Relaxed point defects in Mg2SnGeN4 (Pmn21)

Each is one defect in a periodic cell, named by the atoms that it adds and removes. Nearby atoms may have rearranged, and its site needn't be the most stable one. Unless it was free, the lattice is the bulk crystal's, which may come from another functional.

Ge in place of one Mg atom (Ge21Mg39N80Sn20, charge +2), relaxed in r2SCAN:
160
Lattice="-13.0637 0 0 -6.5318 -5.8556 10.6576 -6.5318 11.7113 5.3288" pbc="T T T"
Ge -3.273 1.96 2.641
Mg -14.718 -0.98 2.681
Mg -11.425 -0.964 2.704
Mg -8.162 -0.981 2.675
Mg -4.892 -0.977 2.675
Ge -9.814 1.924 2.676
Sn -13.069 1.998 2.711
Sn -6.522 2.033 2.658
Mg -14.703 4.884 2.679
Mg -11.423 4.887 2.677
Mg -8.164 4.893 2.683
Mg -4.891 4.896 2.675
N -14.804 1.017 3.239
N -8.268 1.021 3.213
N -4.799 1.019 3.239
N -9.796 3.715 3.204
N -3.266 3.739 3.239
N -14.795 6.882 3.237
N -11.324 6.875 3.235
N -8.253 6.89 3.244
N -4.799 6.894 3.245
N -11.336 1.012 3.263
N -13.06 3.911 3.413
N -6.529 3.926 3.429
Sn -16.337 -2.044 5.322
Ge -13.068 -1.953 5.301
Sn -9.801 -2.029 5.314
Ge -6.527 -1.956 5.298
Mg -14.701 0.961 5.345
Mg -8.152 0.966 5.329
Mg -4.904 0.967 5.334
Sn -16.334 3.832 5.317
Sn -9.786 3.829 5.307
Ge -13.067 3.902 5.298
Ge -6.525 3.908 5.302
Mg -17.964 6.844 5.331
Mg -14.695 6.833 5.328
Mg -11.429 6.823 5.326
Mg -8.137 6.846 5.333
Sn -16.286 9.712 5.293
Sn -9.813 9.685 5.305
Ge -13.05 9.757 5.295
Ge -6.576 9.804 5.279
Mg -11.436 0.964 5.368
N -14.608 -1.038 5.907
N -11.533 -1.031 5.908
N -8.062 -1.032 5.899
N -4.997 -1.033 5.906
N -13.069 2.117 5.894
N -6.53 2.121 5.896
N -18.061 4.848 5.903
N -14.596 4.838 5.893
N -11.524 4.825 5.881
N -8.062 4.844 5.891
N -13.06 7.975 5.89
N -6.496 8.048 5.909
N -14.579 10.695 5.916
N -11.529 10.691 5.913
N -8.086 10.7 5.916
N -18.054 10.871 5.865
N -16.333 1.933 6.093
N -9.788 1.932 6.085
N -16.34 7.836 6.088
N -9.786 7.792 6.086
Ge -16.285 -3.892 7.99
Ge -9.807 -3.904 7.959
Sn -13.05 -3.831 7.972
Sn -6.576 -3.828 7.957
Mg -17.952 -0.962 7.982
Mg -14.692 -0.962 7.991
Mg -11.423 -0.969 7.998
Mg -8.172 -0.964 7.986
Ge -16.329 1.948 7.965
Ge -9.792 1.948 7.962
Sn -13.063 2.027 7.977
Sn -6.53 2.021 7.975
Mg -17.955 4.887 7.996
Mg -14.702 4.885 7.99
Mg -11.419 4.879 7.977
Mg -8.167 4.884 7.99
Ge -16.331 7.817 7.966
Ge -9.795 7.802 7.956
Sn -19.596 7.885 7.99
Sn -13.06 7.874 7.962
N -16.328 -2.121 8.574
N -9.79 -2.121 8.561
N -17.862 1.016 8.572
N -14.792 1.021 8.57
N -11.33 1.023 8.56
N -8.261 1.015 8.573
N -16.327 3.733 8.558
N -9.795 3.734 8.558
N -17.862 6.886 8.563
N -14.798 6.884 8.555
N -11.328 6.871 8.554
N -8.262 6.879 8.568
N -16.335 9.602 8.559
N -9.802 9.578 8.58
N -6.52 -1.95 8.748
N -13.064 -1.938 8.757
N -19.593 3.917 8.751
N -13.058 3.927 8.75
N -19.597 9.787 8.754
N -13.062 9.764 8.76
Ge -17.968 -4.855 10.649
Sn -16.316 -1.995 10.634
Ge -13.053 -1.956 10.625
Sn -9.805 -2.027 10.633
Ge -19.569 -1.947 10.604
Sn -16.331 3.827 10.633
Sn -9.793 3.829 10.632
Ge -19.593 3.897 10.622
Ge -13.063 3.911 10.622
Mg -14.698 6.815 10.643
Mg -11.439 6.807 10.625
Mg -14.663 -4.908 10.661
Mg -11.437 -4.885 10.672
Mg -8.184 -4.907 10.656
Mg -17.965 0.973 10.662
Mg -14.684 0.973 10.661
Mg -11.434 0.976 10.654
Mg -8.15 0.955 10.665
Mg -21.23 6.813 10.662
Mg -17.972 6.817 10.655
N -19.486 -3.837 11.206
N -13.082 -3.734 11.238
N -18.052 -1.051 11.239
N -8.036 -1.081 11.241
N -14.596 -1.043 11.247
N -11.527 -1.021 11.236
N -19.593 2.111 11.228
N -13.058 2.127 11.229
N -21.127 4.826 11.229
N -18.061 4.827 11.229
N -14.599 4.831 11.225
N -11.526 4.838 11.244
N -19.606 7.97 11.226
N -13.053 7.956 11.233
N -16.437 -4 11.37
N -9.782 -3.917 11.424
N -16.324 1.929 11.417
N -9.791 1.931 11.42
N -16.329 7.784 11.418
N -22.891 7.76 11.465
Ge -22.86 1.952 13.291
Sn -19.589 2.023 13.303
Ge -16.325 1.952 13.288
Sn -13.059 2.034 13.303
Mg -21.22 4.882 13.307
Mg -17.955 4.883 13.316
Mg -14.716 4.887 13.304
Mg -11.419 4.876 13.314
N -16.327 3.737 13.891
N -22.862 3.752 13.892
N -21.317 6.874 13.916
N -17.861 6.877 13.907
N -14.802 6.876 13.909
N -19.592 3.922 14.084
N -13.06 3.95 14.081
N -24.401 6.902 14.06

Mg in place of one Sn atom (Ge20Mg41N80Sn19, charge -2), relaxed in r2SCAN:
160
Lattice="-13.0637 0 0 -6.5318 -5.8556 10.6576 -6.5318 11.7113 5.3288" pbc="T T T"
Ge -9.835 1.917 2.645
Ge -3.229 1.918 2.645
Mg -13.064 2.015 2.638
Sn -6.532 2.029 2.635
Mg -8.173 -0.96 2.674
Mg -4.891 -0.96 2.675
Mg -14.697 -0.931 2.671
Mg -11.431 -0.931 2.671
Mg -14.672 4.83 2.662
Mg -11.456 4.829 2.661
Mg -8.176 4.879 2.658
Mg -4.888 4.88 2.658
N -14.821 1.004 3.221
N -11.306 1.004 3.222
N -8.242 1.029 3.227
N -4.822 1.029 3.227
N -9.779 3.732 3.225
N -3.285 3.733 3.225
N -14.803 6.864 3.236
N -11.324 6.862 3.236
N -8.264 6.876 3.241
N -4.8 6.877 3.242
N -13.064 3.922 3.421
N -6.532 3.933 3.419
Ge -13.063 3.9 5.233
Sn -16.321 -2.013 5.306
Sn -9.807 -2.013 5.306
Ge -6.532 -1.956 5.314
Ge -13.064 -1.944 5.296
Mg -14.676 0.987 5.255
Mg -11.451 0.987 5.255
Mg -8.165 0.974 5.309
Mg -4.899 0.974 5.31
Sn -16.315 3.829 5.294
Sn -9.812 3.828 5.294
Ge -6.532 3.906 5.29
Mg -17.965 6.812 5.333
Mg -14.688 6.798 5.326
Mg -11.439 6.797 5.327
Mg -8.162 6.811 5.332
Sn -16.333 9.679 5.32
Ge -13.064 9.746 5.3
Sn -9.796 9.679 5.32
Ge -6.533 9.754 5.302
N -14.593 -1.015 5.906
N -11.535 -1.016 5.906
N -8.071 -1.019 5.9
N -4.993 -1.019 5.901
N -13.063 2.122 5.907
N -6.532 2.119 5.895
N -18.059 4.822 5.905
N -14.6 4.823 5.926
N -11.526 4.823 5.926
N -8.068 4.823 5.905
N -13.063 7.96 5.904
N -6.532 7.961 5.896
N -18.062 10.672 5.9
N -14.595 10.677 5.904
N -11.533 10.677 5.904
N -8.067 10.672 5.899
N -16.325 1.932 6.087
N -9.802 1.932 6.087
N -16.323 7.776 6.092
N -9.804 7.776 6.092
Ge -16.33 -3.902 7.97
Ge -9.797 -3.903 7.97
Sn -13.063 -3.827 7.974
Sn -6.532 -3.822 8.042
Mg -17.954 -0.964 7.999
Mg -14.704 -0.958 7.991
Mg -11.424 -0.958 7.991
Mg -8.175 -0.964 7.998
Ge -16.322 1.953 7.954
Sn -13.063 2.029 7.957
Ge -9.804 1.953 7.954
Sn -6.531 2.021 7.968
Mg -17.952 4.88 7.99
Mg -14.697 4.879 7.996
Mg -11.428 4.879 7.996
Mg -8.173 4.88 7.99
Ge -16.325 7.801 7.967
Ge -9.8 7.8 7.968
Sn -19.594 7.88 7.974
Sn -13.063 7.873 7.984
N -16.322 -2.116 8.562
N -9.805 -2.116 8.562
N -17.859 1.034 8.568
N -14.794 1.031 8.579
N -11.332 1.031 8.578
N -8.267 1.034 8.568
N -16.328 3.737 8.573
N -9.797 3.737 8.573
N -17.862 6.872 8.57
N -14.793 6.872 8.586
N -11.331 6.873 8.587
N -8.262 6.871 8.57
N -16.332 9.583 8.558
N -9.795 9.582 8.559
N -13.063 -1.925 8.747
N -6.532 -1.899 8.742
N -19.595 3.921 8.756
N -13.063 3.919 8.773
N -19.596 9.77 8.753
N -13.063 9.769 8.763
Ge -19.598 -1.999 10.64
Sn -16.342 -2.03 10.648
Sn -9.787 -2.03 10.648
Ge -13.064 -1.946 10.622
Sn -16.327 3.833 10.646
Sn -9.8 3.834 10.646
Ge -19.596 3.902 10.63
Ge -13.064 3.905 10.641
Mg -17.993 -4.861 10.721
Mg -14.69 -4.887 10.662
Mg -11.438 -4.887 10.661
Mg -8.135 -4.861 10.721
Mg -17.969 0.962 10.657
Mg -14.69 0.968 10.659
Mg -11.437 0.968 10.659
Mg -8.159 0.963 10.657
Mg -21.223 6.828 10.663
Mg -17.967 6.827 10.663
Mg -14.684 6.833 10.683
Mg -11.443 6.833 10.684
N -19.596 -3.736 11.19
N -13.064 -3.73 11.21
N -18.063 -1.012 11.217
N -14.599 -1.021 11.223
N -11.53 -1.021 11.224
N -8.068 -1.011 11.217
N -19.595 2.119 11.23
N -13.064 2.118 11.235
N -21.128 4.833 11.239
N -18.063 4.832 11.239
N -14.598 4.833 11.25
N -11.529 4.833 11.25
N -19.595 7.977 11.225
N -13.063 7.979 11.268
N -16.306 -3.922 11.413
N -9.822 -3.922 11.414
N -16.33 1.935 11.42
N -9.799 1.936 11.42
N -22.858 7.797 11.421
N -16.333 7.797 11.42
Ge -22.858 1.944 13.293
Ge -16.333 1.943 13.293
Sn -19.595 1.995 13.308
Sn -13.064 2.019 13.308
Mg -21.233 4.88 13.332
Mg -17.959 4.88 13.331
Mg -14.707 4.888 13.344
Mg -11.422 4.889 13.344
N -22.859 3.729 13.898
N -16.334 3.728 13.898
N -24.381 6.873 13.911
N -21.321 6.875 13.893
N -17.869 6.875 13.892
N -14.81 6.873 13.911
N -19.596 3.902 14.083
N -13.064 3.914 14.085

Mg in place of one Ge atom (Ge19Mg41N80Sn20, charge -2), relaxed in r2SCAN:
160
Lattice="-13.0637 0 0 -6.5318 -5.8556 10.6576 -6.5318 11.7113 5.3288" pbc="T T T"
Ge -9.802 1.953 2.634
Sn -6.531 2.022 2.646
Ge -3.26 1.953 2.634
Mg -14.701 -0.966 2.669
Mg -11.426 -0.965 2.669
Mg -8.169 -0.972 2.668
Mg -4.894 -0.972 2.668
Sn -13.063 2.075 2.661
Mg -14.7 4.876 2.669
Mg -11.428 4.876 2.668
Mg -8.173 4.882 2.672
Mg -4.892 4.883 2.672
N -14.8 1.012 3.222
N -11.326 1.013 3.222
N -8.261 1.016 3.229
N -4.801 1.016 3.229
N -9.777 3.729 3.226
N -3.287 3.729 3.226
N -14.8 6.892 3.233
N -11.327 6.892 3.233
N -8.265 6.882 3.245
N -4.798 6.882 3.245
N -13.064 3.955 3.283
N -6.532 3.918 3.414
Sn -16.334 -2.033 5.31
Ge -13.063 -1.953 5.298
Sn -9.793 -2.033 5.31
Ge -6.531 -1.957 5.302
Mg -14.682 0.968 5.33
Mg -11.445 0.968 5.33
Mg -8.161 0.969 5.324
Mg -4.902 0.969 5.324
Sn -16.308 3.853 5.322
Mg -13.064 3.938 5.31
Sn -9.82 3.852 5.322
Ge -6.532 3.901 5.292
Mg -17.96 6.809 5.339
Mg -14.713 6.813 5.332
Mg -11.416 6.812 5.332
Mg -8.168 6.809 5.338
Sn -16.334 9.701 5.313
Sn -9.796 9.7 5.312
Ge -13.065 9.757 5.298
Ge -6.533 9.761 5.302
N -14.608 -1.048 5.901
N -11.518 -1.048 5.901
N -8.065 -1.03 5.907
N -4.998 -1.03 5.908
N -13.063 1.978 5.913
N -6.532 2.108 5.887
N -18.083 4.821 5.893
N -8.045 4.821 5.892
N -13.064 7.977 5.898
N -6.532 7.973 5.894
N -18.068 10.694 5.906
N -14.595 10.695 5.903
N -11.535 10.694 5.904
N -8.062 10.693 5.905
N -14.742 4.92 5.953
N -11.386 4.919 5.953
N -16.344 1.926 6.088
N -9.783 1.926 6.088
N -16.341 7.818 6.091
N -9.788 7.817 6.091
Sn -13.064 2.003 7.915
Ge -16.328 -3.906 7.962
Ge -9.799 -3.907 7.962
Sn -13.064 -3.827 7.97
Sn -6.532 -3.827 7.998
Mg -17.958 -0.965 8.005
Mg -14.704 -0.956 7.989
Mg -11.423 -0.957 7.989
Mg -8.171 -0.965 8.005
Ge -16.325 1.946 7.958
Ge -9.802 1.946 7.958
Sn -6.532 2.027 7.962
Mg -17.949 4.879 7.971
Mg -14.716 4.882 7.968
Mg -11.411 4.882 7.968
Mg -8.178 4.879 7.971
Ge -16.321 7.805 7.96
Ge -9.804 7.805 7.959
Sn -19.595 7.872 7.969
Sn -13.063 7.867 7.973
N -16.325 -2.123 8.558
N -9.803 -2.124 8.558
N -17.87 1.028 8.566
N -14.81 1.019 8.594
N -11.316 1.019 8.593
N -8.256 1.027 8.567
N -16.342 3.728 8.578
N -9.785 3.728 8.578
N -17.859 6.876 8.564
N -14.794 6.889 8.594
N -11.331 6.889 8.593
N -8.266 6.875 8.564
N -16.329 9.59 8.564
N -9.798 9.59 8.564
N -19.595 3.928 8.749
N -13.064 3.907 8.75
N -13.064 -1.93 8.751
N -6.532 -1.929 8.762
N -19.595 9.768 8.752
N -13.064 9.769 8.756
Ge -19.597 -1.95 10.648
Sn -16.33 -2.021 10.639
Sn -9.8 -2.021 10.639
Ge -13.065 -1.945 10.627
Sn -16.328 3.833 10.637
Sn -9.8 3.833 10.637
Ge -19.596 3.906 10.62
Ge -13.064 3.896 10.611
Mg -17.974 -4.879 10.669
Mg -14.688 -4.882 10.66
Mg -11.44 -4.882 10.659
Mg -8.155 -4.88 10.669
Mg -17.967 0.977 10.652
Mg -14.69 0.974 10.659
Mg -11.438 0.974 10.659
Mg -8.162 0.978 10.653
Mg -21.224 6.818 10.653
Mg -17.967 6.817 10.654
Mg -14.683 6.818 10.67
Mg -11.443 6.818 10.669
N -19.596 -3.745 11.202
N -13.064 -3.732 11.222
N -18.049 -1.008 11.207
N -14.596 -1.021 11.233
N -11.533 -1.021 11.233
N -8.081 -1.008 11.207
N -19.596 2.125 11.227
N -13.064 2.118 11.241
N -21.128 4.831 11.238
N -18.063 4.831 11.238
N -14.594 4.827 11.241
N -11.534 4.827 11.24
N -19.595 7.966 11.222
N -13.063 7.973 11.246
N -16.325 -3.922 11.41
N -9.804 -3.922 11.41
N -16.328 1.94 11.425
N -9.801 1.94 11.425
N -22.862 7.777 11.418
N -16.328 7.777 11.418
Ge -22.861 1.956 13.295
Sn -19.596 2.016 13.306
Ge -16.331 1.956 13.294
Sn -13.064 2.021 13.312
Mg -21.234 4.886 13.325
Mg -17.959 4.886 13.324
Mg -14.701 4.887 13.324
Mg -11.428 4.887 13.324
N -22.865 3.746 13.894
N -16.328 3.745 13.893
N -24.39 6.876 13.899
N -21.323 6.879 13.896
N -17.868 6.879 13.896
N -14.8 6.876 13.9
N -19.596 3.922 14.082
N -13.064 3.923 14.087
